Relaxed structures: Zr8Fe3Ni

In Zr8Fe3Ni, every Zr atom was replaced by Ti or Hf. Each began in the structure of Zr8Fe3Ni, and the atoms and the lattice relaxed within its symmetry.

Zr8Fe3Ni (P422), relaxed in PBEsol (our DFT code):
{"group": "P422", "cell": {"a": 6.223, "c": 5.573}, "sites": [["Fe", "1a", 0, 0, 0], ["Fe", "1b", 0, 0, 0.5], ["Fe", "1d", 0.5, 0.5, 0.5], ["Ni", "1c", 0.5, 0.5, 0], ["Zr", "8p", 0.1734, 0.3205, 0.2521]]}

Zr8Fe3Ni (P422), relaxed in optB88-vdW (VASP):
{"group": "P422", "cell": {"a": 6.266, "c": 5.673}, "sites": [["Fe", "1a", 0, 0, 0], ["Fe", "1b", 0, 0, 0.5], ["Fe", "1d", 0.5, 0.5, 0.5], ["Ni", "1c", 0.5, 0.5, 0], ["Zr", "8p", 0.1739, 0.3197, 0.2522]]}

Zr8Fe3Ni (P422), relaxed in mBEEF (VASP):
{"group": "P422", "cell": {"a": 6.229, "c": 5.675}, "sites": [["Fe", "1a", 0, 0, 0], ["Fe", "1b", 0, 0, 0.5], ["Fe", "1d", 0.5, 0.5, 0.5], ["Ni", "1c", 0.5, 0.5, 0], ["Zr", "8p", 0.1752, 0.3177, 0.2522]]}

Zr8Fe3Ni (P422), relaxed in HSEsol (our DFT code):
{"group": "P422", "cell": {"a": 6.178, "c": 5.681}, "sites": [["Fe", "1a", 0, 0, 0], ["Fe", "1b", 0, 0, 0.5], ["Fe", "1d", 0.5, 0.5, 0.5], ["Ni", "1c", 0.5, 0.5, 0], ["Zr", "8p", 0.1764, 0.3157, 0.2526]]}

Zr8Fe3Ni (P422), relaxed in LDA (SIESTA):
{"group": "P422", "cell": {"a": 6.174, "c": 5.51}, "sites": [["Fe", "1a", 0, 0, 0], ["Fe", "1b", 0, 0, 0.5], ["Fe", "1d", 0.5, 0.5, 0.5], ["Ni", "1c", 0.5, 0.5, 0], ["Zr", "8p", 0.1728, 0.3217, 0.2519]]}

Ti8Fe3Ni (P422), relaxed in r2SCAN (our DFT code):
{"group": "P422", "cell": {"a": 5.811, "c": 5.279}, "sites": [["Fe", "1a", 0, 0, 0], ["Fe", "1b", 0, 0, 0.5], ["Fe", "1d", 0.5, 0.5, 0.5], ["Ni", "1c", 0.5, 0.5, 0], ["Ti", "8p", 0.1737, 0.3191, 0.2529]]}

Ti8Fe3Ni (P422), relaxed in mBEEF (VASP):
{"group": "P422", "cell": {"a": 5.78, "c": 5.268}, "sites": [["Fe", "1a", 0, 0, 0], ["Fe", "1b", 0, 0, 0.5], ["Fe", "1d", 0.5, 0.5, 0.5], ["Ni", "1c", 0.5, 0.5, 0], ["Ti", "8p", 0.1737, 0.3193, 0.2523]]}

Ti8Fe3Ni (P422), relaxed in HSEsol (our DFT code):
{"group": "P422", "cell": {"a": 5.715, "c": 5.276}, "sites": [["Fe", "1a", 0, 0, 0], ["Fe", "1b", 0, 0, 0.5], ["Fe", "1d", 0.5, 0.5, 0.5], ["Ni", "1c", 0.5, 0.5, 0], ["Ti", "8p", 0.1754, 0.3164, 0.2543]]}

Ti8Fe3Ni (P422), relaxed in HSE06 (our DFT code):
{"group": "P422", "cell": {"a": 5.765, "c": 5.329}, "sites": [["Fe", "1a", 0, 0, 0], ["Fe", "1b", 0, 0, 0.5], ["Fe", "1d", 0.5, 0.5, 0.5], ["Ni", "1c", 0.5, 0.5, 0], ["Ti", "8p", 0.1755, 0.316, 0.2546]]}

Hf8Fe3Ni (P422), relaxed in optB88-vdW (VASP):
{"group": "P422", "cell": {"a": 6.191, "c": 5.625}, "sites": [["Fe", "1a", 0, 0, 0], ["Fe", "1b", 0, 0, 0.5], ["Fe", "1d", 0.5, 0.5, 0.5], ["Hf", "8p", 0.1749, 0.3188, 0.252], ["Ni", "1c", 0.5, 0.5, 0]]}

Hf8Fe3Ni (P422), relaxed in r2SCAN (our DFT code):
{"group": "P422", "cell": {"a": 6.196, "c": 5.618}, "sites": [["Fe", "1a", 0, 0, 0], ["Fe", "1b", 0, 0, 0.5], ["Fe", "1d", 0.5, 0.5, 0.5], ["Hf", "8p", 0.1755, 0.3182, 0.2519], ["Ni", "1c", 0.5, 0.5, 0]]}

Hf8Fe3Ni (P422), relaxed in mBEEF (VASP):
{"group": "P422", "cell": {"a": 6.112, "c": 5.586}, "sites": [["Fe", "1a", 0, 0, 0], ["Fe", "1b", 0, 0, 0.5], ["Fe", "1d", 0.5, 0.5, 0.5], ["Hf", "8p", 0.1757, 0.3174, 0.252], ["Ni", "1c", 0.5, 0.5, 0]]}

Hf8Fe3Ni (P422), relaxed in HSEsol (our DFT code):
{"group": "P422", "cell": {"a": 6.126, "c": 5.642}, "sites": [["Fe", "1a", 0, 0, 0], ["Fe", "1b", 0, 0, 0.5], ["Fe", "1d", 0.5, 0.5, 0.5], ["Hf", "8p", 0.1771, 0.3154, 0.2523], ["Ni", "1c", 0.5, 0.5, 0]]}

Hf8Fe3Ni (P422), relaxed in HSE06 (our DFT code):
{"group": "P422", "cell": {"a": 6.182, "c": 5.704}, "sites": [["Fe", "1a", 0, 0, 0], ["Fe", "1b", 0, 0, 0.5], ["Fe", "1d", 0.5, 0.5, 0.5], ["Hf", "8p", 0.1774, 0.315, 0.2525], ["Ni", "1c", 0.5, 0.5, 0]]}

Hf8Fe3Ni (P422), relaxed in LDA (SIESTA):
{"group": "P422", "cell": {"a": 6.086, "c": 5.461}, "sites": [["Fe", "1a", 0, 0, 0], ["Fe", "1b", 0, 0, 0.5], ["Fe", "1d", 0.5, 0.5, 0.5], ["Hf", "8p", 0.1739, 0.3205, 0.2518], ["Ni", "1c", 0.5, 0.5, 0]]}

Ti8Fe3Ni (P422), held on the lattice of Zr8Fe3Ni, relaxed in PBEsol (our DFT code):
{"group": "P422", "cell": {"a": 6.223, "c": 5.573}, "sites": [["Fe", "1a", 0, 0, 0], ["Fe", "1b", 0, 0, 0.5], ["Fe", "1d", 0.5, 0.5, 0.5], ["Ni", "1c", 0.5, 0.5, 0], ["Ti", "8p", 0.1794, 0.3076, 0.2554]]}

Ti8Fe3Ni (P422), held on the lattice of Zr8Fe3Ni, relaxed in r2SCAN (our DFT code):
{"group": "P422", "cell": {"a": 6.271, "c": 5.682}, "sites": [["Fe", "1a", 0, 0, 0], ["Fe", "1b", 0, 0, 0.5], ["Fe", "1d", 0.5, 0.5, 0.5], ["Ni", "1c", 0.5, 0.5, 0], ["Ti", "8p", 0.1805, 0.3057, 0.2562]]}

Ti8Fe3Ni (P422), held on the lattice of Zr8Fe3Ni, relaxed in mBEEF (VASP):
{"group": "P422", "cell": {"a": 6.229, "c": 5.674}, "sites": [["Fe", "1a", 0, 0, 0], ["Fe", "1b", 0, 0, 0.5], ["Fe", "1d", 0.5, 0.5, 0.5], ["Ni", "1c", 0.5, 0.5, 0], ["Ti", "8p", 0.1809, 0.3055, 0.2562]]}

Ti8Fe3Ni (P422), held on the lattice of Zr8Fe3Ni, relaxed in HSEsol (our DFT code):
{"group": "P422", "cell": {"a": 6.178, "c": 5.681}, "sites": [["Fe", "1a", 0, 0, 0], ["Fe", "1b", 0, 0, 0.5], ["Fe", "1d", 0.5, 0.5, 0.5], ["Ni", "1c", 0.5, 0.5, 0], ["Ti", "8p", 0.1814, 0.3028, 0.2582]]}

Ti8Fe3Ni (P422), held on the lattice of Zr8Fe3Ni, relaxed in HSE06 (our DFT code):
{"group": "P422", "cell": {"a": 6.23, "c": 5.744}, "sites": [["Fe", "1a", 0, 0, 0], ["Fe", "1b", 0, 0, 0.5], ["Fe", "1d", 0.5, 0.5, 0.5], ["Ni", "1c", 0.5, 0.5, 0], ["Ti", "8p", 0.1811, 0.3025, 0.2589]]}
